Hexagonal Hf4GaGeC2 from first principles

This crystal was modelled from V4GaGeC2 (P-6m2; itself a constructed crystal) by replacing V by Hf.

How was it computed?
We optimised the atoms and lattice with plane-wave r2SCAN in our DFT code, keeping the symmetry. For comparison we relaxed it with PBEsol (our DFT code).

Computing times, on virtual CPUs of a shared Intel Xeon server
Method | k-points | One run
r2SCAN (our DFT code) | 15×15×3 | 2.9 min on 1 CPU
PBEsol (our DFT code) | 15×15×3 | 1.8 min on 1 CPU
rSCAN (GPAW) | 15×15×3 | not given
MS0 (VASP) | 15×15×3 | not given
HSE06 (our DFT code) | 12×12×3 | 98 s on 8 CPUs
One run is the wall time to compute the 8-atom cell from scratch, at fixed geometry with those k-points, plus any analysis of its bands, orbitals and charges, which differs between methods.

The formation energy's elemental references include diamond-cubic C. The resistivity is only the part that phonons cause in a perfect, ordered crystal, by the Boltzmann equation with harmonic phonons and no thermal expansion. In tests, half of 74 compounds measured 1.1 to 2 times r2SCAN's value, or 1.2 to 2.1 times PBEsol's, in part from their defects. A quarter measured more, carbides often several times as much, and a few about a third less than was computed. Spin-orbit coupling is left out, and can matter with Hf: in tests with Ta, W, Re, Ir and Pt, leaving it out put the resistivity 4 to 36% low. The mean over directions is the inverse of the mean conductivity, and is near a polycrystal's value.

Where are the atoms?
The crystal is hexagonal (P-6m2). Its primitive cell in extended XYZ format, in Å:
8
Lattice="3.289 0 0 -1.6445 2.8484 0 0 0 13.6737" pbc="T T T"
C 1.645 0.949 3.46
C 1.645 0.949 10.213
Hf 0 0 4.704
Hf 0 0 8.969
Hf 0 1.899 2.214
Hf 0 1.899 11.459
Ga 0 0 0
Ge 0 1.899 6.837

What is known of its stability?
At 0 K, r2SCAN finds no imaginary vibration in a supercell of 400 atoms, though the machine-learned potential PET-OMat-S finds it unstable, with imaginary vibration in a supercell of 32 atoms (down to 28i cm⁻¹).

What does the calculation predict?
Method | Formation energy (eV/atom) | Volume per atom (Å³) | Resistivity from phonons at 300 K (mean over directions), in μΩ cm | Bulk modulus (GPa)
r2SCAN | −0.896 | 16.01 | 24.2 | n/a
PBEsol | −0.856 | 15.71 | 20.6 | 158

It has no band gap in r2SCAN, and the states at the Fermi level are mainly Hf d. It has none in HSE06 either.